Relaxed structures from a DFT study of these cases:
- the reaction O-H* + MoO2Cl2 → O-MoOCl2(OH)* on amorphous MoO3 with 4.1 OH per nm² (a model of molybdenum's native oxide)
- the reaction O-H* + MoO2Cl2 → O-MoO2Cl* + HCl on amorphous MoO3 with 4.1 OH per nm² (a model of molybdenum's native oxide)
- MoO2Cl2 adsorbed on amorphous MoO3 with 4.1 OH per nm² (a model of molybdenum's native oxide)
- the reaction MoO2Cl2 → MoO2Cl* + Cl* on amorphous MoO3 with 4.1 OH per nm² (a model of molybdenum's native oxide)

They can include metastable forms and reference structures, such as a clean host or a free molecule. Learned potentials proposed many of the starting structures, and made any amorphous part.

A slab (Cl2H6Mo25O77), relaxed in r2SCAN+rVV10 with the first 43 atoms held:
110
Lattice="13 0 0 -6.5 11.2583 0 0 0 30" pbc="T T F"
O -2.15 4.494 6
O -0.95 9.185 7.228
O 8.567 1.091 7.396
Mo -2.117 4.834 7.626
O -1.539 6.527 7.747
O 6.435 5.624 7.984
O 9.152 5.327 8.115
O -0.499 4.086 8.322
O 10.257 3.019 8.43
O 5.812 8.746 8.506
O 2.169 2.164 8.592
O 3.189 4.625 8.637
Mo -1.074 8.255 8.609
O 0.763 7.199 8.722
Mo 8.962 1.84 8.828
O 2.924 8.847 8.979
O 7.749 3.328 9.081
Mo 7.602 5.463 9.164
O -2.623 8.65 9.317
O 4.824 2.537 9.488
Mo 2.947 3.269 9.6
O 0.022 9.267 9.84
O 9.829 0.616 9.915
O -0.38 1.605 9.936
O 7.693 7.056 9.885
Mo 1.635 8.255 9.87
Mo -0.29 3.282 9.985
O -5.095 9.765 10.029
O 7.378 1.193 10.089
Mo 6.277 8.704 10.109
O -2.503 11.09 10.23
Mo 6.331 2.698 10.397
O 1.331 3.843 10.587
O 6.424 4.612 10.554
O -1.199 6.78 10.633
O 5.244 7.024 10.683
O 5.21 9.742 10.908
Mo -3.538 9.984 10.949
O 9.081 5.018 10.977
O -1.529 3.874 11.064
O 2.178 7.141 11.236
O 3.85 4.557 11.278
O 2.118 9.838 11.312
O 3.046 2.05 11.441
Mo 9.031 0.247 11.623
O 9.078 2.45 11.713
Mo 4.91 5.757 11.89
O -2.718 8.582 11.974
O 5.971 2.435 12.053
Mo 9.68 4.041 12.275
Mo -1.507 7.233 12.259
O -4.078 10.901 12.348
O 7.031 8.345 12.446
O 10.317 0.187 12.686
O 7.537 0.495 12.831
O 0.154 7.755 12.776
O -2.116 5.735 12.931
O 0.868 2.054 13.015
Mo 2.782 1.707 13.13
O 6.098 5.055 13.078
O 3.927 6.682 13.077
Mo 1.975 7.144 13.215
O 11.117 3.088 13.477
O 4.57 0.742 13.606
O 8.63 4.407 13.622
O 3.343 3.113 13.855
Mo 6.305 1.16 13.983
O 1.517 5.711 13.966
Mo -0.501 2.286 14.237
Mo 7.012 8.388 14.185
O -1.943 7.971 14.449
O 2.262 8.361 14.384
O 6.659 2.824 14.605
O 7.056 6.674 14.786
O -4.538 9.128 14.807
O 5.636 9.279 14.846
O 12 0.743 14.923
O 2.185 0.777 14.885
Mo 6.769 4.746 14.892
H -2.233 10.711 14.888
H 2.916 9.579 15.099
O 6.591 0.209 15.332
O 0.071 3.288 15.485
O 3.343 10.36 15.565
O 5.34 4.8 15.744
H -0.821 4.787 15.828
O -2.452 10.371 15.78
O -1.57 5.393 16.023
Mo -2.468 8.369 16.042
O 8.014 4.655 16.232
O 10.22 2.97 16.431
Mo 4.932 10.6 16.394
Mo -4.321 11.105 16.419
O -3.602 6.841 16.494
O -6.063 10.79 16.684
Mo 9.895 4.631 16.762
H 8.467 7.015 16.757
O -1.127 8.176 17.009
H 10.693 1.658 17.068
Cl 3.632 6.864 17.145
O 10.992 0.758 17.428
O -3.821 9.347 17.379
O 6.958 7.586 17.475
O 2.603 0.961 17.586
O 4.953 9.349 17.555
H -4.601 8.86 17.693
Mo 5.523 7.187 18.344
O 9.944 4.771 18.43
O 5.8 5.621 18.85
Cl 5.396 8.266 20.312

A slab (Cl2H6Mo25O77), relaxed in r2SCAN+rVV10 with the first 43 atoms held:
110
Lattice="13 0 0 -6.5 11.2583 0 0 0 30" pbc="T T F"
O -2.15 4.494 6
O -0.95 9.185 7.228
O 8.567 1.091 7.396
Mo -2.117 4.834 7.626
O -1.539 6.527 7.747
O 6.435 5.624 7.984
O 9.152 5.327 8.115
O -0.499 4.086 8.322
O 10.257 3.019 8.43
O 5.812 8.746 8.506
O 2.169 2.164 8.592
O 3.189 4.625 8.637
Mo -1.074 8.255 8.609
O 0.763 7.199 8.722
Mo 8.962 1.84 8.828
O 2.924 8.847 8.979
O 7.749 3.328 9.081
Mo 7.602 5.463 9.164
O -2.623 8.65 9.317
O 4.824 2.537 9.488
Mo 2.947 3.269 9.6
O 0.022 9.267 9.84
O 9.829 0.616 9.915
O -0.38 1.605 9.936
O 7.693 7.056 9.885
Mo 1.635 8.255 9.87
Mo -0.29 3.282 9.985
O -5.095 9.765 10.029
O 7.378 1.193 10.089
Mo 6.277 8.704 10.109
O -2.503 11.09 10.23
Mo 6.331 2.698 10.397
O 1.331 3.843 10.587
O 6.424 4.612 10.554
O -1.199 6.78 10.633
O 5.244 7.024 10.683
O 5.21 9.742 10.908
Mo -3.538 9.984 10.949
O 9.081 5.018 10.977
O -1.529 3.874 11.064
O 2.178 7.141 11.236
O 3.85 4.557 11.278
O 2.118 9.838 11.312
O 3.045 2.05 11.443
Mo 9.033 0.248 11.624
O 9.089 2.449 11.705
Mo 4.909 5.758 11.889
O -2.715 8.582 11.974
O 5.975 2.44 12.054
Mo 9.683 4.041 12.272
Mo -1.509 7.228 12.26
O -4.078 10.902 12.347
O 7.066 8.337 12.413
O 10.322 0.186 12.681
O 7.547 0.51 12.839
O 0.153 7.747 12.775
O -2.119 5.728 12.929
O 0.868 2.051 13.016
Mo 2.785 1.704 13.133
O 6.104 5.066 13.074
O 3.923 6.678 13.078
Mo 1.969 7.121 13.214
O 11.123 3.079 13.484
O 4.577 0.741 13.598
O 8.63 4.391 13.62
O 3.347 3.11 13.858
O 1.506 5.672 13.932
Mo 6.305 1.173 13.984
Mo -0.5 2.266 14.236
Mo 7.045 8.387 14.152
O -1.935 7.963 14.448
O 2.246 8.315 14.411
O 6.625 2.843 14.615
O 7.109 6.679 14.765
O -4.518 9.144 14.777
O 5.652 9.265 14.794
O 11.993 0.71 14.906
O 2.19 0.772 14.88
Mo 6.769 4.76 14.892
H -2.223 10.703 14.884
H 2.908 9.531 15.074
O 6.594 0.227 15.336
O 0.067 3.253 15.497
O 3.348 10.324 15.517
O 5.34 4.877 15.738
O -2.439 10.369 15.778
H -0.822 4.756 15.853
O -1.571 5.364 16.039
Mo -2.452 8.365 16.045
O 8.013 4.652 16.232
Mo 4.936 10.567 16.34
Mo -4.319 11.087 16.412
O 10.208 2.947 16.474
O -3.588 6.835 16.489
H 8.482 7.027 16.742
O -6.064 10.764 16.66
Mo 9.888 4.616 16.778
O -1.108 8.167 17.005
H 10.674 1.614 17.073
O 10.981 0.699 17.394
Cl 3.532 6.869 17.417
O -3.815 9.334 17.36
O 7.033 7.681 17.523
O 4.965 9.271 17.472
O 2.59 0.941 17.586
H -4.601 8.833 17.662
O 9.922 4.777 18.444
Mo 5.558 7.333 18.374
Cl 5.96 5.21 19.015
O 5.528 8.145 19.831

A slab (Cl2H6Mo25O77), relaxed in r2SCAN+rVV10 with the first 43 atoms held:
110
Lattice="13 0 0 -6.5 11.2583 0 0 0 30" pbc="T T F"
O -2.15 4.494 6
O -0.95 9.185 7.228
O 8.567 1.091 7.396
Mo -2.117 4.834 7.626
O -1.539 6.527 7.747
O 6.435 5.624 7.984
O 9.152 5.327 8.115
O -0.499 4.086 8.322
O 10.257 3.019 8.43
O 5.812 8.746 8.506
O 2.169 2.164 8.592
O 3.189 4.625 8.637
Mo -1.074 8.255 8.609
O 0.763 7.199 8.722
Mo 8.962 1.84 8.828
O 2.924 8.847 8.979
O 7.749 3.328 9.081
Mo 7.602 5.463 9.164
O -2.623 8.65 9.317
O 4.824 2.537 9.488
Mo 2.947 3.269 9.6
O 0.022 9.267 9.84
O 9.829 0.616 9.915
O -0.38 1.605 9.936
O 7.693 7.056 9.885
Mo 1.635 8.255 9.87
Mo -0.29 3.282 9.985
O -5.095 9.765 10.029
O 7.378 1.193 10.089
Mo 6.277 8.704 10.109
O -2.503 11.09 10.23
Mo 6.331 2.698 10.397
O 1.331 3.843 10.587
O 6.424 4.612 10.554
O -1.199 6.78 10.633
O 5.244 7.024 10.683
O 5.21 9.742 10.908
Mo -3.538 9.984 10.949
O 9.081 5.018 10.977
O -1.529 3.874 11.064
O 2.178 7.141 11.236
O 3.85 4.557 11.278
O 2.118 9.838 11.312
O 3.039 2.052 11.454
Mo 9.025 0.251 11.621
O 9.08 2.45 11.703
Mo 4.908 5.762 11.886
O -2.717 8.587 11.969
O 5.972 2.443 12.056
Mo 9.674 4.04 12.277
Mo -1.507 7.237 12.258
O 7.104 8.255 12.349
O -4.087 10.902 12.347
O 10.329 0.199 12.658
O 7.539 0.512 12.848
O 0.166 7.74 12.762
O -2.14 5.756 12.941
O 0.853 2.054 13.015
Mo 2.747 1.689 13.135
O 6.112 5.116 13.103
O 3.915 6.67 13.073
Mo 1.947 7.06 13.214
O 11.1 3.114 13.513
O 4.569 0.716 13.602
O 8.606 4.394 13.608
O 1.477 5.568 13.832
O 3.341 3.068 13.888
Mo 6.284 1.166 13.983
Mo 7.056 8.371 14.083
Mo -0.518 2.277 14.249
O -1.858 8.039 14.418
O 2.196 8.17 14.495
O 6.563 2.855 14.626
O 5.643 9.262 14.634
O -4.515 9.145 14.711
O 7.154 6.71 14.839
O 2.141 0.741 14.891
O 11.963 0.744 14.904
Mo 6.746 4.745 14.904
H -2.245 10.731 14.917
H 2.83 9.518 15.021
O 6.58 0.237 15.345
O 3.3 10.354 15.312
O 0.066 3.234 15.53
O 5.342 4.934 15.781
O -2.469 10.373 15.8
H -0.787 4.645 15.959
H 8.521 6.862 15.96
Mo -2.439 8.368 16.01
O 8.029 4.629 16.2
O -1.504 5.294 16.155
O -3.561 6.799 16.3
Mo 4.849 10.422 16.266
Mo -4.403 11.017 16.396
O 10.194 2.937 16.646
O -6.137 10.629 16.609
Mo 9.897 4.617 16.824
O -1.15 8.112 17.03
H 10.679 1.42 17.159
O 4.77 9.057 17.228
O -3.854 9.254 17.308
O 10.913 0.495 17.438
O 2.449 0.847 17.613
H -4.571 8.679 17.648
O 7.189 7.464 18.029
O 9.821 4.91 18.477
Cl 6.391 4.472 19.052
Mo 6.671 6.656 19.434
Cl 4.779 7.57 20.183
O 7.853 6.882 20.589

A slab (Cl2H6Mo25O77), relaxed in r2SCAN+rVV10 with the first 43 atoms held:
110
Lattice="13 0 0 -6.5 11.2583 0 0 0 30" pbc="T T F"
O -2.15 4.494 6
O -0.95 9.185 7.228
O 8.567 1.091 7.396
Mo -2.117 4.834 7.626
O -1.539 6.527 7.747
O 6.435 5.624 7.984
O 9.152 5.327 8.115
O -0.499 4.086 8.322
O 10.257 3.019 8.43
O 5.812 8.746 8.506
O 2.169 2.164 8.592
O 3.189 4.625 8.637
Mo -1.074 8.255 8.609
O 0.763 7.199 8.722
Mo 8.962 1.84 8.828
O 2.924 8.847 8.979
O 7.749 3.328 9.081
Mo 7.602 5.463 9.164
O -2.623 8.65 9.317
O 4.824 2.537 9.488
Mo 2.947 3.269 9.6
O 0.022 9.267 9.84
O 9.829 0.616 9.915
O -0.38 1.605 9.936
O 7.693 7.056 9.885
Mo 1.635 8.255 9.87
Mo -0.29 3.282 9.985
O -5.095 9.765 10.029
O 7.378 1.193 10.089
Mo 6.277 8.704 10.109
O -2.503 11.09 10.23
Mo 6.331 2.698 10.397
O 1.331 3.843 10.587
O 6.424 4.612 10.554
O -1.199 6.78 10.633
O 5.244 7.024 10.683
O 5.21 9.742 10.908
Mo -3.538 9.984 10.949
O 9.081 5.018 10.977
O -1.529 3.874 11.064
O 2.178 7.141 11.236
O 3.85 4.557 11.278
O 2.118 9.838 11.312
O 3.044 2.055 11.454
Mo 9.01 0.253 11.618
O 9.061 2.458 11.714
Mo 4.911 5.759 11.884
O -2.712 8.589 11.974
O 5.959 2.442 12.051
Mo 9.68 4.041 12.275
Mo -1.504 7.238 12.258
O -4.084 10.901 12.347
O 7.117 8.254 12.355
O 10.306 0.21 12.664
O 7.507 0.494 12.828
O 0.164 7.738 12.774
O -2.128 5.754 12.939
O 0.853 2.047 13.006
Mo 2.754 1.701 13.136
O 6.133 5.123 13.088
O 3.917 6.661 13.075
Mo 1.947 7.043 13.215
O 11.099 3.101 13.496
O 4.558 0.731 13.627
O 8.628 4.426 13.614
O 1.472 5.546 13.817
O 3.326 3.093 13.882
Mo 6.287 1.151 13.998
Mo 7.055 8.367 14.09
Mo -0.522 2.264 14.237
O -1.89 8.032 14.444
O 2.191 8.136 14.51
O 6.673 2.839 14.582
O 5.638 9.256 14.624
O -4.523 9.136 14.744
O 11.955 0.731 14.894
O 2.127 0.76 14.888
Mo 6.782 4.723 14.877
O 7.143 6.708 14.856
H -2.258 10.761 14.948
H 2.817 9.488 15.035
O 6.602 0.196 15.333
O 3.283 10.328 15.318
O 0.054 3.228 15.515
O 5.348 4.845 15.732
O -2.497 10.391 15.824
H -0.808 4.673 15.894
H 8.512 6.86 15.937
Mo -2.472 8.382 16.029
O -1.535 5.31 16.087
O 8.033 4.63 16.199
Mo 4.837 10.417 16.261
O -3.61 6.835 16.376
Mo -4.423 11.059 16.403
O 10.202 2.929 16.611
O 6.856 10.633 16.593
Mo 9.903 4.606 16.816
O 4.934 2.244 16.856
H 10.667 1.418 17.148
O -1.187 8.118 17.052
O 4.803 9.055 17.227
O 10.902 0.491 17.428
Cl 2.537 4.405 17.378
O -3.85 9.322 17.368
O 2.354 0.927 17.606
H -4.515 8.813 17.843
Mo 4.387 3.318 18.04
O 9.894 4.873 18.471
Cl 6.038 4.686 18.753
O 4.014 2.401 19.384

A slab (Cl2H6Mo25O77), relaxed in r2SCAN+rVV10 with the first 43 atoms held:
110
Lattice="13 0 0 -6.5 11.2583 0 0 0 30" pbc="T T F"
O -2.15 4.494 6
O -0.95 9.185 7.228
O 8.567 1.091 7.396
Mo -2.117 4.834 7.626
O -1.539 6.527 7.747
O 6.435 5.624 7.984
O 9.152 5.327 8.115
O -0.499 4.086 8.322
O 10.257 3.019 8.43
O 5.812 8.746 8.506
O 2.169 2.164 8.592
O 3.189 4.625 8.637
Mo -1.074 8.255 8.609
O 0.763 7.199 8.722
Mo 8.962 1.84 8.828
O 2.924 8.847 8.979
O 7.749 3.328 9.081
Mo 7.602 5.463 9.164
O -2.623 8.65 9.317
O 4.824 2.537 9.488
Mo 2.947 3.269 9.6
O 0.022 9.267 9.84
O 9.829 0.616 9.915
O -0.38 1.605 9.936
O 7.693 7.056 9.885
Mo 1.635 8.255 9.87
Mo -0.29 3.282 9.985
O -5.095 9.765 10.029
O 7.378 1.193 10.089
Mo 6.277 8.704 10.109
O -2.503 11.09 10.23
Mo 6.331 2.698 10.397
O 1.331 3.843 10.587
O 6.424 4.612 10.554
O -1.199 6.78 10.633
O 5.244 7.024 10.683
O 5.21 9.742 10.908
Mo -3.538 9.984 10.949
O 9.081 5.018 10.977
O -1.529 3.874 11.064
O 2.178 7.141 11.236
O 3.85 4.557 11.278
O 2.118 9.838 11.312
O 3.047 2.05 11.441
Mo 9.031 0.248 11.623
O 9.082 2.449 11.706
Mo 4.91 5.757 11.89
O -2.717 8.582 11.974
O 5.972 2.436 12.053
Mo 9.682 4.039 12.272
Mo -1.509 7.23 12.26
O -4.077 10.902 12.348
O 7.044 8.347 12.432
O 10.319 0.188 12.683
O 7.54 0.5 12.834
O 0.153 7.747 12.778
O -2.121 5.732 12.929
O 0.869 2.054 13.011
Mo 2.782 1.706 13.129
O 6.101 5.055 13.075
O 3.926 6.679 13.078
Mo 1.971 7.126 13.215
O 11.121 3.086 13.476
O 4.572 0.741 13.605
O 8.631 4.396 13.62
O 3.345 3.111 13.856
O 1.511 5.679 13.939
Mo 6.304 1.163 13.984
Mo -0.499 2.28 14.234
Mo 7.023 8.387 14.171
O -1.943 7.97 14.45
O 2.25 8.322 14.408
O 6.65 2.83 14.608
O 7.083 6.673 14.767
O -4.534 9.136 14.799
O 5.638 9.267 14.827
O 11.998 0.733 14.912
O 2.18 0.777 14.883
Mo 6.774 4.749 14.889
H -2.233 10.712 14.893
H 2.906 9.556 15.089
O 6.591 0.214 15.335
O 0.071 3.276 15.487
O 3.337 10.349 15.533
O 5.347 4.827 15.743
H -0.817 4.778 15.829
O -2.453 10.372 15.785
O -1.564 5.387 16.023
Mo -2.467 8.37 16.043
O 8.019 4.655 16.229
O 10.22 2.965 16.428
Mo 4.922 10.585 16.371
Mo -4.331 11.1 16.415
O -3.597 6.838 16.492
H 8.469 7.009 16.747
O -6.071 10.778 16.675
Mo 9.899 4.627 16.76
O -1.126 8.176 17.009
H 10.686 1.642 17.058
Cl 3.617 6.823 17.245
O 10.978 0.738 17.411
O -3.828 9.34 17.374
O 6.949 7.571 17.452
O 4.939 9.329 17.525
O 2.586 0.954 17.587
H -4.608 8.851 17.684
O 9.947 4.766 18.428
Mo 5.541 7.195 18.372
O 5.844 5.65 18.928
Cl 5.465 8.346 20.301

A slab (Cl2H6Mo25O77), relaxed in r2SCAN+rVV10 with the first 43 atoms held:
110
Lattice="13 0 0 -6.5 11.2583 0 0 0 30" pbc="T T F"
O -2.15 4.494 6
O -0.95 9.185 7.228
O 8.567 1.091 7.396
Mo -2.117 4.834 7.626
O -1.539 6.527 7.747
O 6.435 5.624 7.984
O 9.152 5.327 8.115
O -0.499 4.086 8.322
O 10.257 3.019 8.43
O 5.812 8.746 8.506
O 2.169 2.164 8.592
O 3.189 4.625 8.637
Mo -1.074 8.255 8.609
O 0.763 7.199 8.722
Mo 8.962 1.84 8.828
O 2.924 8.847 8.979
O 7.749 3.328 9.081
Mo 7.602 5.463 9.164
O -2.623 8.65 9.317
O 4.824 2.537 9.488
Mo 2.947 3.269 9.6
O 0.022 9.267 9.84
O 9.829 0.616 9.915
O -0.38 1.605 9.936
O 7.693 7.056 9.885
Mo 1.635 8.255 9.87
Mo -0.29 3.282 9.985
O -5.095 9.765 10.029
O 7.378 1.193 10.089
Mo 6.277 8.704 10.109
O -2.503 11.09 10.23
Mo 6.331 2.698 10.397
O 1.331 3.843 10.587
O 6.424 4.612 10.554
O -1.199 6.78 10.633
O 5.244 7.024 10.683
O 5.21 9.742 10.908
Mo -3.538 9.984 10.949
O 9.081 5.018 10.977
O -1.529 3.874 11.064
O 2.178 7.141 11.236
O 3.85 4.557 11.278
O 2.118 9.838 11.312
O 3.045 2.055 11.454
Mo 9.01 0.253 11.618
O 9.062 2.458 11.715
Mo 4.912 5.759 11.884
O -2.712 8.589 11.974
O 5.959 2.442 12.051
Mo 9.68 4.042 12.275
Mo -1.503 7.238 12.258
O -4.084 10.901 12.347
O 7.117 8.253 12.356
O 10.306 0.21 12.665
O 7.506 0.494 12.827
O 0.164 7.738 12.774
O -2.128 5.753 12.938
O 0.853 2.047 13.006
Mo 2.755 1.701 13.136
O 6.133 5.122 13.089
O 3.917 6.661 13.075
Mo 1.948 7.044 13.215
O 11.1 3.102 13.496
O 4.558 0.732 13.628
O 8.628 4.427 13.614
O 1.473 5.547 13.818
O 3.326 3.093 13.883
Mo 6.288 1.151 13.998
Mo 7.054 8.367 14.09
Mo -0.521 2.264 14.237
O -1.89 8.031 14.444
O 2.192 8.138 14.509
O 6.677 2.838 14.582
O 5.637 9.256 14.624
O -4.523 9.135 14.744
O 11.956 0.732 14.895
O 2.127 0.76 14.888
Mo 6.783 4.722 14.877
O 7.142 6.708 14.857
H -2.258 10.762 14.948
H 2.817 9.49 15.034
O 6.603 0.193 15.332
O 3.283 10.33 15.318
O 0.056 3.229 15.514
O 5.35 4.842 15.733
O -2.497 10.391 15.823
H -0.806 4.674 15.894
H 8.512 6.86 15.938
Mo -2.471 8.383 16.028
O -1.534 5.311 16.087
O 8.035 4.63 16.198
Mo 4.837 10.418 16.261
O -3.609 6.835 16.376
Mo -4.423 11.058 16.402
O 10.204 2.929 16.61
O 6.856 10.632 16.593
O 4.933 2.231 16.842
Mo 9.905 4.606 16.816
H 10.669 1.418 17.148
O -1.186 8.119 17.05
O 4.802 9.055 17.226
O 10.903 0.492 17.429
Cl 2.543 4.389 17.407
O -3.849 9.322 17.368
O 2.353 0.926 17.606
H -4.514 8.813 17.843
Mo 4.396 3.291 18.043
O 9.896 4.873 18.47
Cl 6.052 4.654 18.753
O 4.037 2.36 19.382

A slab (Cl2H6Mo25O77), relaxed in r2SCAN+rVV10 with the first 43 atoms held:
110
Lattice="13 0 0 -6.5 11.2583 0 0 0 30" pbc="T T F"
O -2.151 4.494 6
O -0.95 9.185 7.229
O 8.567 1.091 7.396
Mo -2.117 4.834 7.626
O -1.539 6.527 7.747
O 6.435 5.624 7.984
O 9.152 5.327 8.115
O -0.499 4.087 8.322
O 10.257 3.019 8.43
O 5.813 8.746 8.506
O 2.169 2.164 8.592
O 3.189 4.625 8.637
Mo -1.074 8.255 8.609
O 0.763 7.199 8.722
Mo 8.963 1.84 8.828
O 2.924 8.847 8.979
O 7.749 3.328 9.081
Mo 7.602 5.463 9.164
O -2.623 8.65 9.317
O 4.824 2.537 9.488
Mo 2.947 3.269 9.6
O 0.022 9.267 9.84
O 9.829 0.616 9.915
O -0.38 1.605 9.937
O 7.693 7.056 9.885
Mo 1.635 8.255 9.87
Mo -0.291 3.282 9.985
O -5.095 9.765 10.029
O 7.378 1.193 10.089
Mo 6.277 8.704 10.109
O -2.503 11.09 10.23
Mo 6.331 2.698 10.397
O 1.331 3.843 10.587
O 6.424 4.612 10.554
O -1.199 6.78 10.633
O 5.244 7.024 10.683
O 5.21 9.742 10.908
Mo -3.538 9.984 10.949
O 9.081 5.018 10.977
O -1.529 3.874 11.064
O 2.178 7.141 11.236
O 3.85 4.557 11.278
O 2.118 9.838 11.312
O 3.035 2.057 11.45
Mo 9.034 0.248 11.619
O 9.092 2.436 11.645
Mo 4.909 5.758 11.894
O -2.724 8.576 11.972
O 5.978 2.448 12.057
Mo 9.682 4.016 12.248
Mo -1.522 7.218 12.262
O -4.079 10.906 12.347
O 7.096 8.344 12.408
O 10.333 0.191 12.663
O 7.552 0.525 12.843
O 0.138 7.723 12.789
O -2.136 5.718 12.932
O 0.869 2.096 13.036
Mo 2.765 1.706 13.137
O 6.095 5.106 13.119
O 3.912 6.676 13.072
Mo 1.951 7.074 13.217
O 11.065 3.009 13.48
O 4.572 0.729 13.582
O 8.588 4.328 13.561
O 3.373 3.086 13.876
O 1.492 5.59 13.863
Mo 6.293 1.167 13.977
Mo 7.089 8.357 14.147
Mo -0.537 2.236 14.237
O -1.961 8.002 14.455
O 2.199 8.21 14.473
O 6.591 2.839 14.638
O 7.349 6.648 14.737
O 5.651 9.145 14.794
O -4.524 9.177 14.805
H -2.289 10.764 14.832
O 11.985 0.695 14.886
O 2.131 0.774 14.886
Mo 6.863 4.731 14.889
H 2.863 9.536 15.085
O 6.583 0.217 15.326
O 3.354 10.351 15.388
O -0.13 3.237 15.57
O -2.468 10.442 15.74
H -1.222 4.352 15.825
O 5.497 4.952 15.817
O -1.997 4.981 15.962
H 8.591 6.91 16.011
O 8.205 4.577 16.131
Mo -2.441 8.446 16.055
Mo 4.897 10.396 16.359
Mo -4.382 11.093 16.426
O -3.587 6.946 16.547
O -6.111 10.646 16.652
O -1.104 8.171 17.007
Mo 9.775 4.747 17.295
H 10.799 1.446 17.388
O 6.637 7.19 17.359
O 4.73 9.099 17.388
O -3.7 9.464 17.407
O 10.987 0.501 17.52
O 2.41 0.995 17.589
O 9.993 3.116 17.619
H -4.158 9.03 18.171
O 8.344 5.299 18.585
Cl -1.847 5.667 18.872
Mo 7.276 6.747 18.857
O 8.228 8.068 19.378
Cl 5.63 6.309 20.321

A slab (H6Mo24O75), relaxed in r2SCAN+rVV10 with the first 43 atoms held:
105
Lattice="13 0 0 -6.5 11.2583 0 0 0 30" pbc="T T F"
O -2.15 4.494 6
O -0.95 9.185 7.228
O 8.567 1.091 7.396
Mo -2.117 4.834 7.626
O -1.539 6.527 7.747
O 6.435 5.624 7.984
O 9.152 5.327 8.115
O -0.499 4.086 8.322
O 10.257 3.019 8.43
O 5.812 8.746 8.506
O 2.169 2.164 8.592
O 3.189 4.625 8.637
Mo -1.074 8.255 8.609
O 0.763 7.199 8.722
Mo 8.962 1.84 8.828
O 2.924 8.847 8.979
O 7.749 3.328 9.081
Mo 7.602 5.463 9.164
O -2.623 8.65 9.317
O 4.824 2.537 9.488
Mo 2.947 3.269 9.6
O 0.022 9.267 9.84
O 9.829 0.616 9.915
O -0.38 1.605 9.936
O 7.693 7.056 9.885
Mo 1.635 8.255 9.87
Mo -0.29 3.282 9.985
O -5.095 9.765 10.029
O 7.378 1.193 10.089
Mo 6.277 8.704 10.109
O -2.503 11.09 10.23
Mo 6.331 2.698 10.397
O 1.331 3.843 10.587
O 6.424 4.612 10.554
O -1.199 6.78 10.633
O 5.244 7.024 10.683
O 5.21 9.742 10.908
Mo -3.538 9.984 10.949
O 9.081 5.018 10.977
O -1.529 3.874 11.064
O 2.178 7.141 11.236
O 3.85 4.557 11.278
O 2.118 9.838 11.312
O 3.045 2.05 11.441
Mo 9.031 0.239 11.617
O 9.114 2.441 11.72
Mo 4.894 5.766 11.884
O -2.69 8.592 11.964
O 5.999 2.47 12.063
Mo 9.675 4.049 12.281
Mo -1.51 7.225 12.262
O -4.073 10.904 12.341
O 7.145 8.282 12.354
O 10.322 0.159 12.714
O 7.559 0.524 12.811
O 0.177 7.663 12.803
O 0.876 2.183 12.936
O -2.148 5.736 12.925
O 6.14 5.161 13.076
O 3.845 6.601 13.088
Mo 2.795 1.734 13.157
Mo 1.841 6.707 13.176
O 1.321 5.117 13.276
O 11.145 3.114 13.522
O 4.632 0.762 13.571
O 8.62 4.402 13.625
O 3.41 3.14 13.839
Mo 6.331 1.208 13.981
Mo 6.965 8.467 14.071
Mo -0.432 2.328 14.198
O -1.927 7.991 14.39
O 5.49 9.397 14.422
O 2.772 9.623 14.407
O 6.576 2.902 14.637
O 12.072 0.707 14.795
O 2.149 0.849 14.787
O 1.934 7.301 14.79
H 2.437 8.743 14.783
O -4.625 9.214 14.752
H -2.229 10.697 14.762
Mo 6.684 4.803 14.904
O 7.011 6.815 14.852
Mo 4.034 10.733 15.111
O 9.483 0.975 15.226
O 6.613 0.259 15.329
O 0.094 3.269 15.51
O 5.24 4.949 15.711
O -2.418 10.374 15.665
H 9.639 1.757 15.841
H -0.872 4.69 15.923
H 8.451 6.973 15.936
Mo -2.452 8.42 15.98
O -1.604 5.334 16.055
O 7.919 4.764 16.236
O -3.662 6.909 16.348
Mo -4.292 11.206 16.432
O 9.979 3.041 16.647
O 4.19 10.275 16.695
Mo 9.81 4.74 16.827
O -5.909 10.899 16.839
O -1.155 8.12 16.976
O -3.722 9.422 17.342
O 2.753 1.095 17.529
H -4.393 8.961 17.855
O 9.857 5.022 18.477
